Relaxed point defects in Zn3Tl2Mo6O16 (R-3m)

Each is one defect in a periodic cell, named by the atoms that it adds and removes. Nearby atoms may have rearranged, and its site needn't be the most stable one. Unless it was free, the lattice is the bulk crystal's, which may come from another functional.

Zn in place of one O atom (Mo18O47Tl6Zn10, charge +2), loosely relaxed in r2SCAN+rVV10:
81
Lattice="-8.6473 -4.9925 0 -8.6473 4.9925 0 0 3.3283 -12.2081" pbc="T T T"
Zn -11.57 0.039 -11.466
Zn -5.799 0.002 -11.483
Zn -8.7 4.996 -11.448
O -14.429 1.674 -11.014
O -8.678 1.67 -10.99
O -2.895 1.661 -11.04
O -9.994 -0.87 -10.801
O -7.132 4.081 -10.786
O -4.477 4.111 -10.78
O -8.681 6.799 -10.764
O -7.338 -0.892 -10.73
O -11.563 1.808 -10.707
O -5.799 1.787 -10.745
O -12.895 4.093 -10.748
O -10.236 4.094 -10.714
Mo -8.751 0.175 -9.564
Mo -15.736 2.383 -9.588
Mo -4.177 2.442 -9.623
Mo -1.654 2.389 -9.572
Mo -7.418 2.473 -9.562
Mo -11.553 5.185 -9.578
Mo -5.788 5.217 -9.555
Mo -13.168 2.408 -9.545
Mo -9.939 2.397 -9.517
O -8.699 -1.644 -8.623
O -11.569 3.348 -8.583
O -5.809 3.336 -8.626
O -4.431 0.847 -8.504
Zn -6.323 0.276 -8.378
O -13.026 0.867 -8.387
O -2.932 3.299 -8.428
O -14.489 3.369 -8.413
O -10.188 5.845 -8.388
O -7.227 5.842 -8.415
O -10.019 0.826 -8.319
O -8.614 3.243 -8.316
Tl -11.571 -0.105 -6.488
Tl -8.722 5.063 -6.495
Tl -4.882 0.475 -5.767
Tl -8.611 -1.605 -5.634
Tl -11.417 3.129 -5.647
Tl -5.96 3.541 -5.644
O -10.142 -2.504 -3.808
O -7.207 -2.505 -3.796
O -14.437 0.033 -3.779
O -8.676 0.039 -3.781
O -2.927 0.044 -3.815
O -13.019 2.482 -3.798
O -10.102 2.486 -3.761
O -7.267 2.479 -3.793
O -4.336 2.473 -3.811
O -11.552 0.008 -3.6
O -5.796 0.006 -3.611
O -8.671 4.994 -3.606
Mo -11.561 -1.857 -2.657
Mo -1.638 0.935 -2.651
Mo -5.793 -1.871 -2.639
Mo -15.711 0.945 -2.642
Mo -13.162 0.941 -2.632
Mo -9.939 0.928 -2.625
Mo -7.414 0.938 -2.619
Mo -4.174 0.943 -2.601
Mo -8.669 3.131 -2.632
O -8.677 -3.453 -1.452
O -10.002 4.239 -1.454
O -12.878 -0.766 -1.447
O -10.239 -0.767 -1.434
O -7.117 -0.766 -1.44
O -4.467 -0.759 -1.439
O -11.559 1.519 -1.424
O -5.789 1.538 -1.434
O -7.357 4.238 -1.434
O -14.44 1.667 -1.187
O -8.678 1.672 -1.166
O -2.891 1.684 -1.186
Zn -11.551 3.328 -0.789
Zn -5.793 3.343 -0.772
Zn -8.678 -1.661 -0.748
Zn -11.562 -0.011 0.001
Zn -5.806 -0.002 -0.019
Zn -0.036 0.006 -0.025

Zn in place of one O atom (Mo18O47Tl6Zn10, charge -2), loosely relaxed in r2SCAN+rVV10:
81
Lattice="-8.6473 -4.9925 0 -8.6473 4.9925 0 0 3.3283 -12.2081" pbc="T T T"
Zn -11.514 0.031 -11.445
Zn -5.807 0.033 -11.437
Zn -8.668 4.97 -11.437
O -14.413 1.655 -11.08
O -8.601 1.639 -10.998
O -2.878 1.67 -11.043
O -9.998 -0.906 -10.789
O -7.333 -0.949 -10.835
O -11.541 1.827 -10.786
O -5.717 1.838 -10.819
O -12.883 4.124 -10.782
O -10.24 4.116 -10.763
O -7.095 4.116 -10.806
O -4.427 4.128 -10.775
O -8.69 6.769 -10.774
Mo -15.705 2.385 -9.646
Mo -13.153 2.404 -9.619
Mo -4.152 2.437 -9.61
Mo -1.636 2.403 -9.576
Mo -11.535 5.203 -9.573
Mo -5.781 5.211 -9.6
Mo -8.596 0.218 -9.517
Mo -9.899 2.388 -9.526
Mo -7.372 2.353 -9.518
O -8.641 -1.668 -8.627
O -5.763 3.338 -8.629
O -11.57 3.351 -8.615
O -4.407 0.856 -8.454
O -14.455 3.356 -8.469
O -13.027 0.89 -8.412
O -2.906 3.318 -8.411
O -10.164 5.86 -8.367
O -7.189 5.856 -8.431
O -10.069 0.884 -8.341
O -8.676 3.294 -8.344
Zn -6.313 0.343 -8.157
Tl -11.625 0.073 -6.548
Tl -8.59 5.043 -6.544
Tl -5.785 -1.359 -5.858
Tl -8.933 -1.476 -5.818
Tl -11.307 3.379 -5.802
Tl -5.752 3.323 -5.715
O -7.139 -2.495 -3.883
O -14.41 0.08 -3.851
O -10.125 -2.481 -3.819
O -8.668 0.056 -3.807
O -2.89 0.055 -3.825
O -12.996 2.519 -3.804
O -10.087 2.503 -3.8
O -7.251 2.498 -3.825
O -4.312 2.506 -3.816
O -11.537 0.028 -3.601
O -5.775 0.013 -3.621
O -8.66 5.016 -3.616
Mo -11.539 -1.842 -2.65
Mo -15.686 0.973 -2.665
Mo -4.149 0.956 -2.659
Mo -1.625 0.961 -2.658
Mo -8.656 3.151 -2.652
Mo -5.782 -1.855 -2.604
Mo -13.165 0.961 -2.644
Mo -9.923 0.96 -2.643
Mo -7.396 0.957 -2.649
O -8.662 -3.425 -1.47
O -12.863 -0.743 -1.456
O -7.12 -0.74 -1.456
O -5.774 1.548 -1.466
O -9.982 4.254 -1.46
O -7.336 4.252 -1.472
O -10.204 -0.745 -1.44
O -4.442 -0.726 -1.442
O -11.533 1.552 -1.439
O -14.438 1.665 -1.175
O -8.653 1.692 -1.186
O -2.89 1.689 -1.194
Zn -11.538 3.354 -0.779
Zn -5.783 3.353 -0.805
Zn -8.657 -1.648 -0.724
Zn -8.684 -4.955 -0.012
Zn -11.54 0.025 -0.004
Zn -5.796 0.032 -0.004

Zn in place of one O atom (Mo18O47Tl6Zn10, charge +1, atomic moments summing to 0.9 μB), loosely relaxed in r2SCAN+rVV10:
81
Lattice="-8.6473 -4.9925 0 -8.6473 4.9925 0 0 3.3283 -12.2081" pbc="T T T"
Zn -11.569 3.323 -12.203
Zn -5.823 3.331 -12.207
Zn -5.813 0.003 -11.458
Zn -11.55 0.03 -11.436
Zn -8.689 4.974 -11.433
O -8.652 1.647 -10.983
O -14.434 1.659 -11.019
O -2.894 1.66 -11.049
O -10.01 -0.899 -10.779
O -7.346 -0.939 -10.775
O -5.768 1.806 -10.789
O -7.122 4.096 -10.77
O -4.464 4.115 -10.764
O -11.577 1.817 -10.734
O -12.906 4.093 -10.75
O -10.253 4.093 -10.747
O -8.686 6.774 -10.749
Mo -15.735 2.373 -9.588
Mo -13.166 2.394 -9.553
Mo -4.171 2.432 -9.624
Mo -1.658 2.389 -9.578
Mo -11.546 5.182 -9.588
Mo -5.798 5.202 -9.559
Mo -8.674 0.185 -9.533
Mo -9.932 2.388 -9.511
Mo -7.394 2.389 -9.531
O -8.688 -1.667 -8.617
O -11.575 3.346 -8.586
O -5.789 3.321 -8.618
O -4.43 0.833 -8.511
O -13.031 0.862 -8.386
O -2.933 3.282 -8.41
O -14.482 3.359 -8.418
O -10.194 5.838 -8.383
O -7.221 5.841 -8.399
Zn -6.33 0.267 -8.287
O -10.077 0.85 -8.344
O -8.67 3.279 -8.345
Tl -11.552 -0.086 -6.557
Tl -8.73 5.022 -6.559
Tl -4.778 0.547 -5.767
Tl -8.616 -1.611 -5.659
Tl -11.415 3.101 -5.675
Tl -5.973 3.559 -5.672
O -10.151 -2.502 -3.81
O -7.21 -2.499 -3.798
O -14.442 0.042 -3.779
O -8.679 0.048 -3.789
O -2.929 0.048 -3.803
O -13.023 2.487 -3.802
O -10.102 2.493 -3.762
O -7.268 2.491 -3.793
O -4.339 2.477 -3.804
O -11.557 0.014 -3.596
O -5.792 0.017 -3.619
O -8.676 5.002 -3.599
Mo -11.562 -1.85 -2.649
Mo -5.796 -1.864 -2.639
Mo -13.168 0.949 -2.631
Mo -9.94 0.934 -2.625
Mo -7.417 0.946 -2.623
Mo -1.64 0.944 -2.642
Mo -15.715 0.953 -2.637
Mo -4.177 0.95 -2.588
Mo -8.671 3.139 -2.628
O -8.682 -3.442 -1.454
O -7.125 -0.76 -1.453
O -12.886 -0.759 -1.449
O -10.234 -0.764 -1.438
O -4.472 -0.752 -1.441
O -11.561 1.528 -1.432
O -5.794 1.542 -1.433
O -10.003 4.244 -1.449
O -7.359 4.245 -1.436
O -14.444 1.677 -1.182
O -8.678 1.673 -1.167
O -2.89 1.694 -1.174
Zn -11.557 3.334 -0.785
Zn -5.799 3.347 -0.763
Zn -8.675 -1.655 -0.725
Zn -0.046 0.015 0

Zn in place of one O atom (Mo18O47Tl6Zn10, charge -1, atomic moments summing to 0.8 μB), loosely relaxed in r2SCAN+rVV10:
81
Lattice="-8.6473 -4.9925 0 -8.6473 4.9925 0 0 3.3283 -12.2081" pbc="T T T"
Zn -11.512 0.035 -11.446
Zn -5.802 0.036 -11.45
Zn -8.669 4.976 -11.439
O -14.412 1.662 -11.074
O -8.61 1.649 -10.99
O -2.877 1.676 -11.042
O -9.988 -0.896 -10.788
O -7.332 -0.937 -10.836
O -11.538 1.831 -10.78
O -5.721 1.839 -10.811
O -12.88 4.13 -10.781
O -10.239 4.119 -10.758
O -7.094 4.114 -10.803
O -4.425 4.132 -10.773
O -8.684 6.775 -10.771
Mo -15.709 2.393 -9.645
Mo -13.144 2.415 -9.619
Mo -4.15 2.443 -9.61
Mo -1.634 2.411 -9.577
Mo -11.535 5.207 -9.574
Mo -5.778 5.214 -9.599
Mo -8.608 0.209 -9.522
Mo -9.901 2.401 -9.522
Mo -7.375 2.388 -9.526
O -8.643 -1.664 -8.625
O -5.763 3.346 -8.628
O -11.568 3.358 -8.61
O -4.403 0.861 -8.458
O -14.455 3.378 -8.488
O -13.029 0.901 -8.415
O -10.068 0.88 -8.351
O -2.904 3.318 -8.406
O -10.159 5.857 -8.38
O -7.183 5.869 -8.434
O -8.668 3.305 -8.343
Zn -6.309 0.354 -8.182
Tl -11.628 0.077 -6.572
Tl -8.582 5.057 -6.556
Tl -8.956 -1.515 -5.787
Tl -5.793 -1.287 -5.844
Tl -11.31 3.354 -5.757
Tl -5.764 3.285 -5.705
O -7.15 -2.486 -3.874
O -14.413 0.072 -3.855
O -10.128 -2.488 -3.81
O -8.667 0.049 -3.81
O -2.889 0.051 -3.825
O -13 2.517 -3.805
O -10.086 2.499 -3.792
O -7.25 2.492 -3.816
O -4.313 2.503 -3.806
O -11.535 0.017 -3.605
O -5.775 0.009 -3.627
O -8.663 5.006 -3.618
Mo -4.149 0.95 -2.655
Mo -15.689 0.964 -2.674
Mo -13.163 0.95 -2.654
Mo -1.625 0.951 -2.655
Mo -5.783 -1.858 -2.607
Mo -11.541 -1.849 -2.647
Mo -9.922 0.948 -2.642
Mo -7.399 0.948 -2.645
Mo -8.654 3.143 -2.649
O -8.661 -3.429 -1.478
O -12.862 -0.747 -1.458
O -7.117 -0.75 -1.453
O -5.774 1.542 -1.468
O -9.98 4.25 -1.458
O -7.335 4.25 -1.475
O -10.207 -0.753 -1.441
O -4.444 -0.736 -1.446
O -11.536 1.546 -1.447
O -14.437 1.656 -1.186
O -8.654 1.684 -1.184
O -2.89 1.681 -1.192
Zn -11.536 3.347 -0.781
Zn -5.782 3.347 -0.804
Zn -8.658 -1.655 -0.721
Zn -8.675 -4.956 -0.018
Zn -11.539 0.026 -0.006
Zn -5.788 0.028 -0.007

Zn in place of one O atom (Mo18O47Tl6Zn10, charge -3, atomic moments summing to 0.8 μB), loosely relaxed in r2SCAN+rVV10:
81
Lattice="-8.6473 -4.9925 0 -8.6473 4.9925 0 0 3.3283 -12.2081" pbc="T T T"
Zn -11.542 3.354 -12.206
Zn -11.512 0.028 -11.438
Zn -5.804 0.034 -11.444
Zn -8.662 4.976 -11.431
O -14.408 1.658 -11.082
O -8.598 1.64 -10.99
O -2.874 1.672 -11.043
O -9.993 -0.905 -10.794
O -7.331 -0.942 -10.845
O -11.526 1.821 -10.79
O -5.718 1.837 -10.828
O -12.879 4.134 -10.806
O -10.225 4.11 -10.766
O -7.088 4.12 -10.813
O -4.423 4.131 -10.776
O -8.686 6.772 -10.777
Mo -15.695 2.39 -9.641
Mo -13.156 2.421 -9.621
Mo -4.148 2.427 -9.602
Mo -1.632 2.407 -9.57
Mo -11.544 5.206 -9.573
Mo -5.774 5.213 -9.597
Mo -8.596 0.21 -9.513
Mo -9.905 2.393 -9.529
Mo -7.363 2.365 -9.517
O -8.634 -1.662 -8.617
O -11.566 3.349 -8.616
O -5.764 3.339 -8.622
O -13.042 0.883 -8.39
O -4.384 0.866 -8.384
O -2.893 3.312 -8.386
O -14.466 3.362 -8.422
O -7.176 5.856 -8.421
O -10.068 0.894 -8.332
O -8.682 3.298 -8.34
O -10.162 5.872 -8.346
Zn -6.289 0.346 -8.186
Tl -11.646 0.073 -6.591
Tl -8.584 5.07 -6.587
Tl -5.779 -1.295 -5.853
Tl -8.956 -1.507 -5.816
Tl -11.299 3.381 -5.818
Tl -5.762 3.296 -5.724
O -7.144 -2.498 -3.895
O -14.416 0.083 -3.87
O -10.132 -2.488 -3.826
O -8.669 0.052 -3.807
O -2.89 0.055 -3.834
O -13.006 2.51 -3.824
O -10.083 2.497 -3.807
O -7.252 2.492 -3.819
O -4.302 2.499 -3.832
O -11.533 0.021 -3.604
O -5.783 0.024 -3.617
O -8.672 5.006 -3.619
Mo -15.693 0.966 -2.676
Mo -13.167 0.956 -2.656
Mo -4.152 0.953 -2.656
Mo -1.631 0.959 -2.658
Mo -5.785 -1.852 -2.612
Mo -11.544 -1.846 -2.649
Mo -9.93 0.954 -2.64
Mo -7.404 0.952 -2.642
Mo -8.66 3.147 -2.649
O -8.667 -3.427 -1.469
O -12.866 -0.748 -1.46
O -5.779 1.55 -1.464
O -9.987 4.249 -1.461
O -7.339 4.247 -1.472
O -10.203 -0.749 -1.439
O -7.128 -0.741 -1.449
O -4.441 -0.731 -1.442
O -11.535 1.552 -1.445
O -14.441 1.66 -1.187
O -8.662 1.691 -1.183
O -2.894 1.686 -1.191
Zn -11.541 3.349 -0.771
Zn -5.785 3.353 -0.795
Zn -8.661 -1.654 -0.711
Zn -8.68 -4.961 -0.007
Zn -5.784 0.03 0.001

Zn in place of one Tl atom (Mo18O48Tl5Zn10, charge +1), loosely relaxed in r2SCAN+rVV10:
81
Lattice="-8.6473 -4.9925 0 -8.6473 4.9925 0 0 3.3283 -12.2081" pbc="T T T"
Zn -8.648 -1.655 -12.204
Zn -11.519 3.316 -12.205
Zn -5.779 3.316 -12.205
Zn -11.529 -0.009 -11.432
Zn -5.763 -0.01 -11.433
Zn -8.646 4.992 -11.432
O -14.41 1.659 -11.036
O -8.644 1.658 -11.034
O -2.879 1.658 -11.036
O -9.964 -0.905 -10.776
O -7.328 -0.906 -10.778
O -11.522 1.795 -10.78
O -5.77 1.795 -10.781
O -12.849 4.082 -10.778
O -10.207 4.085 -10.783
O -7.085 4.085 -10.781
O -4.442 4.082 -10.778
O -8.645 6.793 -10.774
Mo -8.644 0.195 -9.565
Mo -15.68 2.391 -9.574
Mo -13.14 2.383 -9.572
Mo -9.909 2.396 -9.576
Mo -7.382 2.393 -9.569
Mo -4.151 2.385 -9.58
Mo -1.612 2.389 -9.568
Mo -11.533 5.188 -9.574
Mo -5.754 5.189 -9.574
O -8.646 -1.668 -8.593
O -11.526 3.322 -8.615
O -5.762 3.322 -8.615
O -12.983 0.833 -8.413
O -10.06 0.845 -8.421
O -7.219 0.837 -8.426
O -4.303 0.836 -8.415
O -14.407 3.29 -8.424
O -8.645 3.301 -8.41
O -2.884 3.288 -8.422
O -10.106 5.826 -8.429
O -7.176 5.832 -8.426
Tl -11.461 -0.047 -6.59
Tl -5.825 -0.048 -6.592
Tl -8.641 5.069 -6.593
Tl -11.526 3.345 -5.727
Tl -5.782 3.32 -5.727
Zn -8.656 -1.663 -4.534
O -10.172 -2.54 -3.893
O -7.136 -2.537 -3.899
O -8.652 0.09 -3.892
O -14.405 0.016 -3.8
O -2.901 0.022 -3.803
O -12.981 2.479 -3.8
O -10.083 2.506 -3.794
O -7.236 2.5 -3.801
O -4.331 2.486 -3.794
O -11.531 -0.002 -3.607
O -5.773 0 -3.608
O -8.654 4.999 -3.608
Mo -5.745 -1.863 -2.653
Mo -15.674 0.912 -2.653
Mo -13.142 0.929 -2.653
Mo -4.162 0.931 -2.657
Mo -9.936 0.956 -2.651
Mo -8.654 3.138 -2.656
Mo -11.562 -1.862 -2.65
Mo -1.632 0.909 -2.644
Mo -7.367 0.954 -2.644
O -8.651 -3.432 -1.521
O -12.845 -0.78 -1.452
O -10.182 -0.78 -1.519
O -7.121 -0.781 -1.52
O -4.46 -0.78 -1.454
O -11.514 1.524 -1.453
O -5.791 1.525 -1.452
O -7.322 4.25 -1.454
O -9.984 4.25 -1.451
O -14.414 1.663 -1.196
O -8.653 1.67 -1.195
O -2.893 1.663 -1.194
Zn -11.535 3.327 -0.758
Zn -5.77 3.329 -0.758
Zn -8.651 -1.665 -0.749

Zn in place of one Mo atom (Mo17O48Tl6Zn10, charge -2), loosely relaxed in r2SCAN+rVV10:
81
Lattice="-8.6473 -4.9925 0 -8.6473 4.9925 0 0 3.3283 -12.2081" pbc="T T T"
Zn -11.527 3.325 -12.188
Zn -5.759 3.346 -12.197
Zn -8.656 8.303 -12.197
Zn -5.824 0.036 -11.464
Zn -11.443 0.058 -11.352
Zn -8.661 4.885 -11.352
O -14.471 1.635 -11.043
O -2.889 1.723 -11.039
O -8.671 1.675 -10.891
O -9.927 -0.94 -10.774
O -7.319 -0.949 -10.81
O -11.71 1.849 -10.842
O -5.721 1.821 -10.808
O -12.948 4.144 -10.753
O -7.039 4.069 -10.774
O -4.404 4.128 -10.76
O -10.343 4.215 -10.839
O -8.664 6.737 -10.758
Mo -15.727 2.345 -9.578
Mo -13.214 2.432 -9.589
Mo -1.61 2.405 -9.57
Mo -4.131 2.458 -9.574
Mo -11.599 5.228 -9.587
Mo -5.773 5.177 -9.575
Mo -8.495 0.186 -9.482
Mo -7.296 2.271 -9.482
Zn -10.267 2.591 -9.509
O -9.999 0.821 -8.654
O -8.601 3.247 -8.651
O -8.631 -1.717 -8.564
O -5.715 3.336 -8.565
O -11.778 3.466 -8.542
O -12.99 0.874 -8.441
O -4.336 0.915 -8.415
O -14.494 3.29 -8.416
O -2.853 3.307 -8.381
O -10.137 5.813 -8.438
O -7.176 5.803 -8.386
O -7.14 0.791 -8.214
Tl -11.342 0.142 -6.766
Tl -8.661 4.757 -6.763
Tl -5.617 -0.096 -6.578
Tl -8.639 -1.659 -5.678
Tl -11.505 3.335 -5.651
Tl -5.748 3.293 -5.662
O -10.116 -2.521 -3.802
O -7.183 -2.507 -3.81
O -14.415 0.033 -3.816
O -8.636 0.034 -3.796
O -2.873 0.031 -3.777
O -13.002 2.484 -3.812
O -10.052 2.472 -3.787
O -7.221 2.472 -3.777
O -4.292 2.482 -3.776
O -11.52 -0.007 -3.604
O -5.758 0.006 -3.585
O -8.646 4.988 -3.6
Mo -15.683 0.936 -2.652
Mo -13.142 0.93 -2.653
Mo -11.511 -1.864 -2.623
Mo -5.77 -1.862 -2.644
Mo -9.906 0.92 -2.624
Mo -7.378 0.919 -2.614
Mo -4.136 0.936 -2.621
Mo -1.597 0.94 -2.62
Mo -8.643 3.117 -2.625
O -12.857 -0.758 -1.464
O -11.537 1.529 -1.462
O -8.636 -3.437 -1.449
O -10.172 -0.785 -1.446
O -7.106 -0.785 -1.443
O -4.436 -0.772 -1.446
O -5.752 1.53 -1.436
O -9.965 4.222 -1.44
O -7.314 4.235 -1.449
O -14.412 1.662 -1.202
O -8.642 1.652 -1.154
O -2.861 1.666 -1.156
Zn -11.523 3.317 -0.752
Zn -5.755 3.333 -0.757
Zn -8.637 -1.669 -0.59

Zn in place of one Mo atom (Mo17O48Tl6Zn10, charge -1, atomic moments summing to 0.9 μB), loosely relaxed in r2SCAN+rVV10:
81
Lattice="-8.6473 -4.9925 0 -8.6473 4.9925 0 0 3.3283 -12.2081" pbc="T T T"
Zn -11.521 3.319 -12.186
Zn -5.757 3.347 -12.206
Zn -8.656 8.301 -12.205
Zn -5.81 0.027 -11.463
Zn -11.465 0.05 -11.376
Zn -8.665 4.908 -11.38
O -14.459 1.64 -11.045
O -2.887 1.712 -11.042
O -8.6 1.634 -10.909
O -9.938 -0.934 -10.776
O -7.323 -0.935 -10.793
O -11.683 1.84 -10.823
O -5.736 1.817 -10.791
O -7.05 4.077 -10.776
O -4.413 4.118 -10.761
O -10.322 4.198 -10.823
O -8.658 6.75 -10.759
O -12.935 4.137 -10.748
Mo -15.711 2.345 -9.579
Mo -13.205 2.428 -9.586
Mo -4.124 2.445 -9.577
Mo -1.614 2.399 -9.576
Mo -11.59 5.223 -9.585
Mo -5.771 5.187 -9.58
Mo -8.549 0.156 -9.501
Mo -7.296 2.33 -9.5
Zn -10.27 2.596 -9.503
O -8.629 -1.693 -8.582
O -9.983 0.807 -8.642
O -8.578 3.244 -8.639
O -5.734 3.324 -8.582
O -11.761 3.458 -8.536
O -12.992 0.867 -8.436
O -4.331 0.909 -8.416
O -14.486 3.291 -8.415
O -2.855 3.308 -8.388
O -10.132 5.818 -8.434
O -7.179 5.806 -8.392
O -7.138 0.789 -8.305
Tl -11.405 0.104 -6.695
Tl -8.665 4.833 -6.692
Tl -5.641 -0.077 -6.572
Tl -8.644 -1.676 -5.645
Tl -11.517 3.332 -5.636
Tl -5.74 3.313 -5.631
O -10.116 -2.519 -3.8
O -7.184 -2.506 -3.805
O -14.412 0.033 -3.808
O -8.64 0.033 -3.801
O -2.874 0.031 -3.786
O -12.998 2.484 -3.803
O -10.061 2.478 -3.777
O -7.225 2.473 -3.786
O -4.295 2.483 -3.777
O -11.523 -0.006 -3.604
O -5.759 0.003 -3.589
O -8.645 4.99 -3.602
Mo -11.514 -1.866 -2.625
Mo -5.769 -1.865 -2.642
Mo -15.681 0.937 -2.647
Mo -13.141 0.93 -2.644
Mo -9.907 0.919 -2.628
Mo -7.378 0.919 -2.622
Mo -4.136 0.934 -2.627
Mo -1.603 0.937 -2.623
Mo -8.641 3.12 -2.632
O -12.852 -0.759 -1.456
O -11.532 1.524 -1.456
O -8.639 -3.445 -1.446
O -10.176 -0.782 -1.446
O -7.103 -0.78 -1.443
O -4.438 -0.77 -1.445
O -5.757 1.529 -1.443
O -9.964 4.222 -1.443
O -7.317 4.233 -1.449
O -14.413 1.663 -1.193
O -8.64 1.654 -1.163
O -2.866 1.663 -1.16
Zn -11.523 3.317 -0.764
Zn -5.754 3.332 -0.767
Zn -8.64 -1.67 -0.629

Tl in place of one O atom (Mo18O47Tl7Zn9, charge +1), loosely relaxed in r2SCAN+rVV10:
81
Lattice="-8.6473 -4.9925 0 -8.6473 4.9925 0 0 3.3283 -12.2081" pbc="T T T"
Zn -11.496 3.305 -12.204
Zn -11.495 -0.007 -11.466
Zn -8.629 4.959 -11.463
Zn -5.735 -0.019 -11.441
O -14.353 1.641 -11.048
O -8.619 1.643 -11.011
O -2.837 1.622 -11.049
O -9.91 -0.918 -10.839
O -7.272 -0.934 -10.758
O -5.713 1.771 -10.762
O -7.044 4.044 -10.844
O -12.814 4.066 -10.759
O -4.399 4.076 -10.782
O -8.614 6.758 -10.779
O -11.483 1.769 -10.734
O -10.162 4.062 -10.736
Mo -8.681 0.163 -9.578
Mo -15.641 2.373 -9.612
Mo -13.101 2.367 -9.577
Mo -7.366 2.441 -9.579
Mo -4.114 2.369 -9.614
Mo -1.58 2.364 -9.596
Mo -11.487 5.165 -9.579
Mo -5.72 5.173 -9.597
Mo -9.866 2.365 -9.546
O -8.61 -1.658 -8.634
O -11.498 3.307 -8.602
O -5.754 3.288 -8.635
O -2.843 3.294 -8.461
O -7.159 5.801 -8.464
O -12.962 0.813 -8.423
O -4.267 0.832 -8.433
O -14.386 3.27 -8.429
O -10.073 5.821 -8.425
O -9.872 0.814 -8.247
O -8.526 3.149 -8.25
Tl -6.194 0.242 -7.135
Tl -11.61 -0.11 -6.557
Tl -8.597 5.119 -6.559
Tl -8.85 1.782 -5.948
Tl -11.915 3.547 -5.727
Tl -8.648 -1.748 -5.614
Tl -5.699 3.375 -5.61
O -10.109 -2.506 -3.796
O -7.178 -2.518 -3.817
O -14.402 0.025 -3.788
O -2.88 0.044 -3.806
O -8.663 0.063 -3.84
O -12.995 2.476 -3.789
O -10.086 2.493 -3.804
O -7.268 2.475 -3.838
O -4.299 2.497 -3.805
O -11.524 0.005 -3.604
O -5.767 0.001 -3.633
O -8.646 4.988 -3.611
Mo -5.771 -1.862 -2.657
Mo -4.154 0.938 -2.663
Mo -11.527 -1.86 -2.646
Mo -15.681 0.935 -2.648
Mo -13.138 0.932 -2.632
Mo -9.927 0.935 -2.633
Mo -7.373 0.925 -2.644
Mo -1.61 0.932 -2.642
Mo -8.658 3.137 -2.637
O -8.639 -3.463 -1.458
O -7.102 -0.768 -1.475
O -4.44 -0.761 -1.459
O -5.77 1.53 -1.474
O -9.969 4.229 -1.455
O -7.312 4.217 -1.457
O -12.836 -0.763 -1.437
O -10.189 -0.768 -1.448
O -11.525 1.525 -1.437
O -14.418 1.672 -1.185
O -8.643 1.663 -1.19
O -2.888 1.664 -1.195
Zn -11.528 3.331 -0.788
Zn -5.749 3.321 -0.789
Zn -8.638 -1.675 -0.745
Zn -17.24 -0.013 -0.025
Zn -5.732 -0.034 -0.035

Tl in place of one O atom (Mo18O47Tl7Zn9, charge +3), loosely relaxed in r2SCAN+rVV10:
81
Lattice="-8.6473 -4.9925 0 -8.6473 4.9925 0 0 3.3283 -12.2081" pbc="T T T"
Zn -11.632 0.039 -11.499
Zn -5.726 -0.024 -11.485
Zn -8.732 5.06 -11.502
O -2.872 1.639 -11.03
O -14.383 1.667 -11.028
O -8.653 1.665 -11.049
O -9.99 -0.798 -10.849
O -7.188 4.055 -10.849
O -4.508 4.069 -10.804
O -8.66 6.864 -10.811
O -7.272 -0.863 -10.693
O -5.774 1.738 -10.699
O -11.511 1.781 -10.707
O -12.826 4.076 -10.744
O -10.183 4.083 -10.714
Mo -8.746 0.106 -9.675
Mo -7.35 2.525 -9.673
Mo -15.663 2.405 -9.585
Mo -13.132 2.394 -9.551
Mo -9.903 2.388 -9.56
Mo -4.151 2.376 -9.587
Mo -1.623 2.389 -9.578
Mo -11.524 5.183 -9.554
Mo -5.762 5.202 -9.577
O -8.632 -1.593 -8.63
O -11.51 3.317 -8.586
O -5.821 3.276 -8.629
O -2.887 3.33 -8.466
O -7.215 5.824 -8.47
O -13.012 0.816 -8.412
O -9.971 0.805 -8.38
O -4.295 0.852 -8.405
O -8.566 3.234 -8.376
O -14.417 3.29 -8.4
O -10.094 5.864 -8.419
Tl -11.57 -0.053 -6.53
Tl -8.633 5.052 -6.533
Tl -5.644 -0.069 -6.448
Tl -8.599 1.631 -5.954
Tl -8.652 -1.808 -5.613
Tl -11.636 3.378 -5.624
Tl -5.652 3.412 -5.62
O -10.008 2.444 -3.908
O -7.228 2.456 -3.851
O -10.091 -2.514 -3.802
O -7.172 -2.519 -3.807
O -14.391 0.019 -3.803
O -8.628 0.03 -3.84
O -2.867 0.03 -3.825
O -12.981 2.471 -3.801
O -4.286 2.487 -3.822
O -11.51 -0.006 -3.62
O -5.756 -0.007 -3.641
O -8.635 4.983 -3.624
Mo -11.518 -1.872 -2.659
Mo -5.753 -1.875 -2.659
Mo -15.667 0.923 -2.661
Mo -9.912 0.924 -2.66
Mo -4.132 0.933 -2.673
Mo -1.605 0.925 -2.655
Mo -8.64 3.125 -2.671
Mo -13.123 0.921 -2.645
Mo -7.361 0.92 -2.645
O -10.186 -0.759 -1.466
O -7.078 -0.768 -1.457
O -4.433 -0.765 -1.464
O -11.501 1.525 -1.464
O -5.758 1.534 -1.481
O -9.969 4.201 -1.492
O -7.307 4.199 -1.477
O -8.63 -3.492 -1.441
O -12.819 -0.767 -1.437
O -14.399 1.654 -1.197
O -8.646 1.672 -1.208
O -2.881 1.655 -1.204
Zn -8.641 -1.678 -0.79
Zn -11.528 3.324 -0.791
Zn -5.74 3.327 -0.791
Zn -5.742 -0.008 -0.068
Zn -8.627 4.964 -0.074
Zn -11.502 -0.012 -0.007
